Relaxed structures from a DFT study of the reaction Si-O + NH3 → Si-NH2 + H-O of one molecule with one Si-O bond in amorphous Si2N2O

They can include metastable forms, forms that only their symmetry keeps from distorting, and reference structures, such as a clean host or a free molecule. Many lattices were held, and may come from another functional. Learned potentials proposed many of the starting structures, and made any amorphous part.

A cell of the film with the gas or its products, at a minimum along the reaction's path (3 H, 45 N, 22 O and 44 Si atoms), relaxed in r2SCAN+rVV10:
114
Lattice="11.2643 -0.0167 0.0338 -0.0167 10.9049 0.0564 0.0338 0.0564 10.6655" pbc="T T T"
Si 6.14 7.526 0.195
H 9.025 1.536 0.338
N 0.961 2.778 0.256
N 2.416 8.052 0.343
Si 8.838 5.97 0.439
Si 0.974 8.977 0.366
Si 0.446 1.117 0.583
O 1.712 5.389 0.574
N 7.143 6.269 0.826
N 3.514 3.32 1.003
N 1.27 10.545 1.141
N 6.526 10.728 1.078
Si 1.885 3.88 1.163
Si 6.583 4.726 1.199
Si 5.032 9.842 1.161
Si 1.891 6.809 1.37
O 5.371 8.253 1.453
N 0.372 7.718 1.623
O 5.764 2.326 1.689
O 10.562 1.121 1.768
N 9.695 5.691 1.904
O 7.757 3.952 1.958
O 5.195 4.879 2.144
Si 6.704 1.057 2.19
Si 4.53 3.14 2.317
N 4.013 10.628 2.252
O 8.218 1.574 2.429
Si 2.341 10.439 2.54
N 2.915 6.484 2.745
O 1.453 3.994 2.75
Si 10.513 6.964 2.762
Si 9.497 0.71 2.917
Si 8.869 4.577 2.943
O 8.875 10.11 2.914
Si 4.476 6.011 3.299
O 9.183 7.685 3.406
O 2.169 9.015 3.356
N 10.121 3.635 3.522
O 2.394 0.688 3.626
N 6.011 0.763 3.632
Si 4.171 0.707 3.73
N 4.138 2.553 3.807
Si 0.36 4.437 3.89
Si 3.011 7.777 3.947
N 4.745 7.535 4.027
Si 8.485 8.995 4.046
O 7.904 5.123 4.141
N 0.117 6.197 4.144
N 10.008 1.004 4.536
N 4.981 5.012 4.562
N 6.855 9.176 4.683
Si 10.236 2.646 4.913
Si 4.736 3.423 5.133
Si 6.621 5.084 5.137
Si 6.293 10.801 5.061
Si 5.801 7.98 5.326
N 4.524 10.84 5.311
N 0.45 3.461 5.362
N 9.353 9.406 5.399
N 2.412 7.309 5.48
N 6.376 3.426 5.743
Si 0.778 6.839 5.706
Si 9.256 0.13 5.887
N 6.791 6.642 5.917
N 7.531 0.69 6.052
N 9.108 2.874 6.122
O 3.698 3.241 6.346
Si 7.503 2.385 6.5
N 4.669 8.507 6.568
Si 3.808 10.087 6.634
O 0.93 5.586 6.743
N 0.166 8.094 6.765
O 2.162 9.975 6.817
Si 3.448 7.31 6.885
Si 9.892 8.828 6.871
Si 0.691 4.007 6.972
O 8.963 5.401 7.1
N 3.944 5.77 7.342
Si 7.786 6.541 7.335
N 10.127 10.541 7.385
Si 9.236 3.834 7.517
Si 3.362 4.11 7.675
O 4.249 0.153 7.79
N 8.663 7.984 7.799
Si 1.351 8.907 7.829
N 7.79 3.104 8.149
N 1.855 3.402 8.094
N 10.74 3.606 8.199
N 2.707 7.983 8.314
N 6.736 5.733 8.475
Si 5.007 5.752 8.72
O 6.582 0.159 8.985
N 4.351 4.154 9.015
Si 10.551 10.616 9.042
Si 4.972 0.179 9.202
Si 0.602 2.782 9.201
Si 7.317 4.311 9.262
N 0.519 9.394 9.316
H 8.499 1.77 9.441
Si 8.675 8.417 9.492
N 11.239 1.151 9.598
Si 3.611 8.246 9.781
O 4.582 1.594 9.904
N 4.822 7.004 9.882
N 9.188 10.019 9.893
O 8.726 4.731 10.065
N 7.16 8.71 10.129
N 4.378 9.78 10.197
Si 4.657 3.14 10.3
O 9.51 7.255 10.29
Si 7.525 10.529 10.297
N 8.258 1.455 10.387
N 6.24 3.867 10.506
H 7.545 2.134 10.677

A cell of the film after the reaction (3 H, 45 N, 22 O and 44 Si atoms), relaxed in r2SCAN+rVV10:
114
Lattice="11.2643 -0.0167 0.0338 -0.0167 10.9049 0.0564 0.0338 0.0564 10.6655" pbc="T T T"
N 1.012 2.854 0.026
Si 6.006 7.502 0.088
N 2.33 8.124 0.231
Si 0.876 9.034 0.237
Si 0.493 1.208 0.373
O 1.704 5.448 0.434
Si 8.733 6.017 0.35
N 7.039 6.296 0.749
N 3.48 3.337 0.921
N 1.258 10.628 0.908
N 6.445 10.763 0.877
Si 1.866 3.94 1.02
Si 4.932 9.899 1.011
Si 6.499 4.74 1.12
Si 1.817 6.865 1.248
O 5.281 8.312 1.318
N 0.287 7.75 1.483
O 5.778 2.317 1.593
N 9.578 5.764 1.818
N 10.831 1.536 1.9
H 10.426 2.479 1.867
O 7.661 3.974 1.91
Si 6.804 1.039 2.028
O 8.391 1.438 1.996
O 5.124 4.895 2.073
N 3.922 10.675 2.105
Si 4.537 3.127 2.201
Si 2.232 10.487 2.395
H 0.337 1.601 2.562
O 1.299 4.032 2.581
N 2.829 6.523 2.633
Si 10.411 7.05 2.644
Si 9.573 0.467 2.818
Si 8.74 4.674 2.873
O 10.813 10.205 2.908
O 8.331 10.214 2.954
Si 4.378 6.024 3.213
O 2.108 9.062 3.222
O 9.087 7.781 3.293
O 2.301 0.767 3.445
N 9.986 3.722 3.429
N 6.012 0.747 3.459
Si 4.132 0.74 3.558
N 4.105 2.562 3.687
Si 0.241 4.504 3.765
Si 2.928 7.819 3.83
H 10.796 9.781 3.781
N 4.653 7.55 3.941
N 0.013 6.269 4.019
Si 8.283 9.002 4.005
O 7.777 5.22 4.065
N 9.785 1.089 4.462
N 4.87 5.032 4.484
N 6.713 9.173 4.72
Si 10.069 2.707 4.813
Si 6.202 10.835 4.943
Si 4.656 3.432 5.028
Si 6.502 5.119 5.075
N 0.321 3.517 5.226
N 4.428 10.882 5.151
Si 5.657 7.988 5.289
N 9.248 9.46 5.29
N 2.304 7.367 5.361
Si 0.67 6.908 5.578
N 6.278 3.463 5.674
Si 9.097 0.194 5.793
N 6.652 6.661 5.876
N 7.383 0.729 5.992
N 8.978 2.943 6.046
O 3.604 3.25 6.224
Si 7.391 2.417 6.453
N 4.52 8.551 6.489
Si 3.71 10.152 6.494
O 0.813 5.656 6.611
N 0.065 8.172 6.632
O 2.068 10.051 6.736
Si 0.576 4.076 6.825
Si 3.307 7.347 6.791
Si 9.787 8.888 6.763
O 8.853 5.437 7.028
N 3.833 5.808 7.238
Si 7.675 6.562 7.269
N 9.979 10.594 7.293
Si 9.12 3.868 7.452
Si 3.268 4.135 7.542
O 4.205 0.23 7.626
N 8.585 8.015 7.695
Si 1.227 8.977 7.721
N 1.75 3.45 7.916
N 7.701 3.107 8.104
N 10.65 3.691 8.079
N 2.554 8.014 8.214
N 6.642 5.747 8.415
Si 4.905 5.761 8.615
O 6.516 0.228 8.875
N 4.249 4.164 8.891
Si 10.384 10.702 8.948
Si 0.518 2.859 9.032
Si 4.882 0.241 9.059
Si 7.232 4.305 9.204
N 0.35 9.45 9.201
Si 8.607 8.437 9.372
N 11.107 1.238 9.479
Si 3.503 8.283 9.652
O 4.478 1.626 9.788
N 4.687 7.013 9.778
N 9.005 10.105 9.812
N 7.035 8.634 9.939
O 8.637 4.774 9.995
N 4.306 9.815 10.032
Si 7.295 10.339 10.122
Si 4.577 3.171 10.188
O 9.421 7.308 10.213
N 6.125 3.92 10.424

A cell of the film with the gas or its products, at a minimum along the reaction's path (3 H, 45 N, 22 O and 44 Si atoms), relaxed in r2SCAN+rVV10:
114
Lattice="10.8818 0.0427 0.0285 0.0427 10.5321 -0.1121 0.0285 -0.1121 10.9284" pbc="T T T"
Si 1.633 7.89 -0.08
Si 2.832 0.194 0.074
Si 0.672 2.41 0.306
N 9.214 5.309 0.264
Si 7.15 0.13 0.606
Si 8.848 3.589 0.561
Si 2.249 5.051 0.674
Si 5.175 6.1 0.788
N 6.84 6.49 1.298
N 4.688 7.706 1.316
N 3.871 5.095 1.385
O 7.21 1.442 1.527
Si 8.537 6.33 1.531
N 9.361 7.925 1.488
O 6.74 9.483 1.462
N 3.461 0.058 1.624
N 1.855 7.965 1.617
Si 3.399 8.789 1.733
N 0.835 2.461 1.924
O 1.283 5.42 1.936
Si 6.266 8.004 1.909
N 8.94 3.066 2.272
Si 1.458 6.803 2.781
Si 7.716 2.028 2.942
O 0.137 9.714 2.935
Si 10.537 2.882 3.002
Si 10.062 8.448 3.031
Si 3.766 5.283 3.137
O 8.768 5.788 3.089
Si 3.383 0.298 3.338
N 3.658 9.168 3.433
N 6.654 8.009 3.553
N 5.343 5.433 3.746
N 2.862 6.63 3.722
N 10.916 7.115 3.723
N 7.246 0.53 3.926
O 1.95 0.765 3.889
N 2.914 4.019 3.862
O 10.322 1.608 4.085
N 6.727 2.906 4.053
N 10.838 4.253 4.09
O 8.989 8.929 4.134
Si 0.446 0.292 4.203
Si 9.956 5.73 4.235
Si 7.455 9.397 4.204
N 4.37 1.372 4.291
Si 6.067 6.775 4.636
Si 3.485 7.975 4.588
Si 6.05 1.46 4.727
Si 6.059 4.282 4.795
Si 3.539 2.799 4.882
Si 1.46 4.206 4.871
N 4.901 7.615 5.473
N 6.876 5.563 5.629
N 2.047 2.848 5.728
O 6.944 9.326 5.721
N 0.487 10.252 5.753
N 4.875 3.468 5.858
O 1.236 5.445 5.993
N 9.513 5.863 5.999
N 2.67 8.341 6.029
O 9.174 1.2 6.431
H 3 5.744 6.416
O 8.034 3.498 6.516
N 6.332 1.315 6.596
H 4.599 5.441 6.625
Si 8.114 5.132 6.723
Si 1.308 9.017 6.681
Si 0.044 6.149 6.918
N 3.809 5.954 7.012
Si 4.095 7.941 6.968
Si 6.339 10.06 6.998
Si 10.607 0.779 7.076
Si 7.968 2.017 7.094
O 0.328 7.747 7.086
Si 5.051 2.515 7.283
N 4.725 9.683 7.308
Si 2.064 2.647 7.38
N 3.538 1.724 7.571
O 0.614 1.973 7.672
H 3.581 5.519 7.906
O 6.428 7.242 7.974
N 7.583 9.673 8.133
N 1.947 9.863 8.098
Si 3.494 0.095 8.234
O 2.133 4.088 8.154
N 10.279 10.481 8.419
N 7.971 5.158 8.501
N 10.734 5.519 8.592
O 3.935 7.701 8.641
N 8.08 1.694 8.747
N 5.808 3.161 8.675
Si 7.427 8.194 8.917
Si 8.663 0.12 9.089
Si 5.324 7.221 9.249
Si 1.288 4.858 9.346
Si 6.619 4.54 9.449
Si 0.753 10.106 9.361
Si 9.246 5.81 9.511
Si 6.769 2.149 9.742
N 8.802 7.491 9.657
O 3.855 0.45 9.788
N 5.427 5.691 9.999
O 6.204 8.352 10.046
N 1.994 6.158 10.319
N 0.308 8.669 10.283
O 6.276 0.733 10.361
N 1.322 0.766 10.573
N 1.52 3.734 10.633
O 2.855 8.929 10.642
N 8.681 10.06 10.625
O 10.001 2.572 10.701
N 7.276 3.471 10.711
Si 9.561 8.547 10.837

A cell of the film with the gas or its products, at a minimum along the reaction's path (3 H, 45 N, 22 O and 44 Si atoms), relaxed in r2SCAN+rVV10:
114
Lattice="10.8818 0.0427 0.0285 0.0427 10.5321 -0.1121 0.0285 -0.1121 10.9284" pbc="T T T"
Si 2.803 0.165 0.097
Si 0.676 2.418 0.305
N 9.191 5.297 0.274
Si 7.163 0.099 0.633
Si 8.854 3.572 0.575
Si 2.254 5.049 0.653
Si 5.178 6.123 0.738
N 6.826 6.484 1.329
N 4.667 7.682 1.348
N 3.866 5.104 1.369
O 6.726 9.415 1.422
Si 8.52 6.321 1.541
N 9.341 7.917 1.499
N 3.433 0.003 1.642
O 7.237 1.396 1.562
N 1.844 7.979 1.597
Si 3.404 8.75 1.774
N 0.851 2.489 1.924
O 1.246 5.425 1.884
Si 6.23 7.972 1.953
N 8.951 3.062 2.284
Si 1.412 6.798 2.737
Si 7.741 2.01 2.962
Si 10.556 2.914 3.007
Si 10.017 8.448 3.044
O 0.061 9.735 2.958
Si 3.752 5.27 3.111
O 8.755 5.785 3.103
Si 3.366 0.251 3.359
N 3.674 9.12 3.461
N 6.553 8.017 3.619
N 2.796 6.591 3.701
N 10.898 7.127 3.715
N 2.913 4.004 3.846
N 5.307 5.439 3.768
O 1.932 0.721 3.901
N 7.237 0.512 3.959
N 6.721 2.894 4.033
O 10.317 1.645 4.09
N 10.859 4.286 4.093
Si 0.409 0.311 4.215
Si 9.948 5.741 4.245
O 8.93 8.872 4.163
Si 7.409 9.381 4.248
N 4.351 1.34 4.294
Si 3.392 7.908 4.582
Si 6.033 1.464 4.729
Si 6.006 6.758 4.694
Si 6.053 4.268 4.773
Si 3.522 2.781 4.867
Si 1.484 4.26 4.882
N 6.879 5.539 5.611
N 4.742 7.461 5.584
N 2.032 2.865 5.719
N 4.888 3.406 5.827
O 6.851 9.304 5.756
N 0.426 10.306 5.768
O 1.265 5.489 6.008
N 9.515 5.871 6.012
N 2.613 8.511 5.952
O 9.155 1.234 6.444
O 8.012 3.506 6.524
N 6.34 1.314 6.604
Si 8.111 5.143 6.736
H 4.277 5.873 6.741
Si 1.245 9.084 6.681
Si 0.057 6.171 6.92
Si 4.034 8.322 6.889
Si 6.362 10.101 7.045
Si 10.582 0.832 7.102
Si 7.954 2.037 7.126
O 0.323 7.779 7.071
Si 5.055 2.483 7.28
H 5.389 4.873 7.269
N 4.71 9.837 7.341
Si 2.04 2.705 7.372
N 3.506 1.784 7.593
N 4.647 5.47 7.609
O 0.595 2.027 7.696
O 6.546 7.177 7.792
H 3.901 4.902 8.022
O 2.151 4.157 8.123
N 1.927 9.912 8.097
N 7.527 9.644 8.206
Si 3.437 0.201 8.293
O 3.828 7.579 8.32
N 10.224 -0.045 8.535
N 7.975 5.099 8.525
N 10.727 5.557 8.602
N 5.827 3.092 8.686
N 8.074 1.655 8.765
Si 5.223 6.852 8.828
Si 7.287 8.119 8.932
Si 8.649 0.079 9.108
Si 1.29 4.893 9.333
Si 0.728 10.098 9.381
Si 6.641 4.465 9.501
Si 9.22 5.812 9.523
N 8.716 7.48 9.687
O 3.82 0.527 9.836
Si 6.767 2.089 9.768
O 5.92 8.111 9.831
N 5.448 5.587 10.013
N 2.016 6.166 10.305
N 0.279 8.638 10.265
O 6.262 0.686 10.401
O 2.834 8.931 10.547
N 1.292 0.746 10.606
N 1.523 3.735 10.598
N 8.689 10.051 10.649
O 10.007 2.568 10.707
N 7.285 3.402 10.743
Si 1.665 7.783 10.822
Si 9.53 8.521 10.836

A cell of the film with the gas or its products, at a minimum along the reaction's path (3 H, 45 N, 22 O and 44 Si atoms), relaxed in r2SCAN+rVV10:
114
Lattice="10.8818 0.0427 0.0285 0.0427 10.5321 -0.1121 0.0285 -0.1121 10.9284" pbc="T T T"
Si 1.561 7.906 -0.05
Si 2.825 0.203 0.073
N 9.199 5.3 0.245
Si 0.675 2.425 0.269
Si 8.851 3.575 0.541
Si 7.143 0.133 0.588
Si 2.267 5.058 0.619
Si 5.175 6.119 0.725
N 3.867 5.096 1.334
N 6.828 6.492 1.266
N 4.654 7.689 1.327
O 6.698 9.454 1.372
O 7.191 1.429 1.523
Si 8.519 6.323 1.511
N 9.349 7.919 1.478
N 3.462 0.062 1.618
N 1.806 7.953 1.624
Si 3.363 8.782 1.706
O 1.251 5.417 1.842
N 0.843 2.479 1.884
Si 6.239 7.996 1.878
N 8.947 3.046 2.251
Si 1.423 6.758 2.751
Si 7.722 2.013 2.93
O 0.128 9.708 2.929
Si 10.554 2.885 2.979
Si 10.059 8.437 3.02
Si 3.767 5.251 3.088
O 8.756 5.766 3.065
Si 3.366 0.284 3.329
N 3.573 9.146 3.419
N 6.665 8.004 3.513
N 5.346 5.401 3.692
N 2.827 6.572 3.676
N 10.9 7.093 3.704
N 2.921 3.986 3.82
N 7.253 0.501 3.907
O 1.939 0.787 3.862
N 6.721 2.877 4.04
O 10.326 1.609 4.059
N 10.864 4.257 4.064
O 8.997 8.906 4.14
Si 0.444 0.292 4.186
Si 9.943 5.709 4.215
Si 7.462 9.372 4.194
N 4.367 1.34 4.289
Si 3.427 7.916 4.538
Si 6.063 6.749 4.568
Si 6.051 1.425 4.706
Si 6.045 4.26 4.768
Si 3.539 2.782 4.859
Si 1.488 4.23 4.864
N 4.865 7.58 5.369
N 6.875 5.546 5.576
N 2.052 2.849 5.709
O 6.94 9.29 5.708
N 0.504 10.255 5.74
N 4.864 3.463 5.845
O 1.255 5.453 5.991
N 9.506 5.839 5.975
N 2.645 8.263 6.019
O 9.191 1.208 6.408
O 8.004 3.484 6.496
N 6.328 1.279 6.573
Si 8.098 5.123 6.698
Si 1.294 8.995 6.665
H 4.949 5.583 6.792
Si 10.924 6.18 6.913
Si 4.122 7.935 6.868
Si 6.348 10.026 6.989
Si 10.62 0.787 7.064
Si 7.967 2.001 7.072
O 0.294 7.743 7.065
Si 5.053 2.491 7.257
N 4.726 9.613 7.297
Si 2.086 2.652 7.359
N 4.409 6.136 7.452
N 3.542 1.69 7.553
O 0.637 1.975 7.671
H 3.555 5.609 7.664
O 6.534 7.236 7.809
O 2.186 4.121 8.105
N 1.938 9.835 8.084
Si 3.487 0.059 8.221
N 7.547 9.657 8.162
N 10.276 10.476 8.396
N 7.964 5.127 8.485
N 5.821 3.111 8.648
N 10.727 5.516 8.566
N 8.088 1.67 8.721
O 3.806 7.846 8.77
Si 5.282 6.93 8.924
Si 7.36 8.152 8.917
Si 8.657 0.096 9.071
H 3.082 7.235 9.077
Si 1.292 4.864 9.286
Si 0.742 10.107 9.345
Si 6.625 4.478 9.442
Si 9.227 5.804 9.492
Si 6.775 2.111 9.714
N 8.77 7.484 9.652
O 3.853 0.401 9.773
O 6.054 8.128 9.9
N 5.423 5.586 9.979
N 2.023 6.206 10.238
O 6.261 0.712 10.342
N 0.27 8.679 10.272
N 1.325 0.777 10.543
N 1.523 3.754 10.575
N 8.675 10.064 10.616
O 10.009 2.577 10.668
N 7.289 3.423 10.693
O 2.795 8.937 10.697
Si 9.522 8.541 10.824

A cell of the film after the reaction (3 H, 45 N, 22 O and 44 Si atoms), relaxed in r2SCAN+rVV10:
114
Lattice="10.8818 0.0427 0.0285 0.0427 10.5321 -0.1121 0.0285 -0.1121 10.9284" pbc="T T T"
Si 2.821 0.194 0.062
N 9.209 5.299 0.247
Si 0.679 2.418 0.279
Si 8.861 3.575 0.545
Si 7.161 0.132 0.592
Si 2.257 5.045 0.639
Si 5.184 6.109 0.732
N 3.87 5.099 1.347
N 6.838 6.488 1.276
N 4.67 7.689 1.338
O 6.711 9.452 1.371
O 7.215 1.428 1.526
Si 8.532 6.323 1.513
N 9.354 7.923 1.477
N 3.446 0.007 1.609
N 1.846 7.975 1.595
Si 3.401 8.753 1.791
N 0.849 2.479 1.895
O 1.263 5.42 1.879
Si 6.261 7.993 1.885
N 8.954 3.058 2.257
Si 1.439 6.787 2.742
Si 7.731 2.023 2.934
O 0.131 9.717 2.92
Si 10.558 2.895 2.986
Si 10.058 8.448 3.017
Si 3.773 5.273 3.095
O 8.768 5.78 3.071
Si 3.367 0.296 3.329
N 6.662 8.016 3.527
N 3.602 9.166 3.465
N 5.349 5.424 3.705
N 2.845 6.61 3.671
N 10.914 7.114 3.699
N 2.922 4.016 3.83
N 7.251 0.513 3.91
O 1.938 0.791 3.854
N 6.726 2.892 4.036
O 10.325 1.617 4.062
N 10.864 4.266 4.071
O 8.998 8.921 4.136
Si 0.442 0.299 4.183
Si 9.956 5.726 4.219
Si 7.463 9.386 4.201
N 4.367 1.367 4.272
Si 6.068 6.765 4.593
Si 3.443 7.924 4.576
Si 6.051 1.443 4.704
Si 6.056 4.276 4.767
Si 3.54 2.806 4.859
Si 1.487 4.246 4.867
N 4.877 7.591 5.411
N 6.889 5.554 5.581
N 2.049 2.862 5.705
O 6.951 9.307 5.719
N 0.507 10.262 5.735
N 4.871 3.479 5.841
O 1.26 5.471 5.99
N 9.517 5.853 5.981
N 2.648 8.269 6.038
O 9.191 1.207 6.407
O 8.022 3.49 6.496
N 6.331 1.298 6.569
Si 8.111 5.13 6.702
Si 1.294 9.004 6.665
H 4.894 5.574 6.789
Si 0.051 6.15 6.895
Si 4.116 7.957 6.911
Si 6.343 10.045 6.992
Si 10.622 0.791 7.062
Si 7.972 2.008 7.072
O 0.29 7.76 7.068
Si 5.063 2.516 7.256
N 4.711 9.671 7.274
Si 2.074 2.681 7.356
N 4.376 6.125 7.466
N 3.541 1.739 7.552
O 0.635 1.982 7.668
H 3.515 5.626 7.701
O 6.526 7.218 7.817
O 2.172 4.137 8.109
N 1.944 9.862 8.073
Si 3.479 0.12 8.19
N 7.526 9.652 8.178
N 10.278 10.472 8.391
N 7.975 5.124 8.489
N 10.734 5.528 8.575
N 8.09 1.662 8.718
N 5.835 3.112 8.65
O 3.838 7.81 8.722
Si 5.261 6.885 8.914
Si 7.334 8.142 8.929
Si 8.657 0.085 9.067
Si 1.297 4.871 9.309
Si 0.742 10.099 9.344
Si 6.642 4.473 9.449
H 3.581 8.481 9.435
Si 9.234 5.809 9.495
Si 6.784 2.107 9.716
N 8.759 7.485 9.658
O 3.849 0.411 9.761
O 6.027 8.103 9.91
N 5.433 5.565 9.992
N 1.991 6.167 10.294
N 0.28 8.663 10.265
O 6.266 0.712 10.354
O 2.802 8.927 10.55
N 1.32 0.761 10.557
N 1.533 3.732 10.584
N 8.688 10.064 10.615
O 10.013 2.567 10.677
N 7.301 3.416 10.696
Si 1.613 7.764 10.844
Si 9.531 8.537 10.819
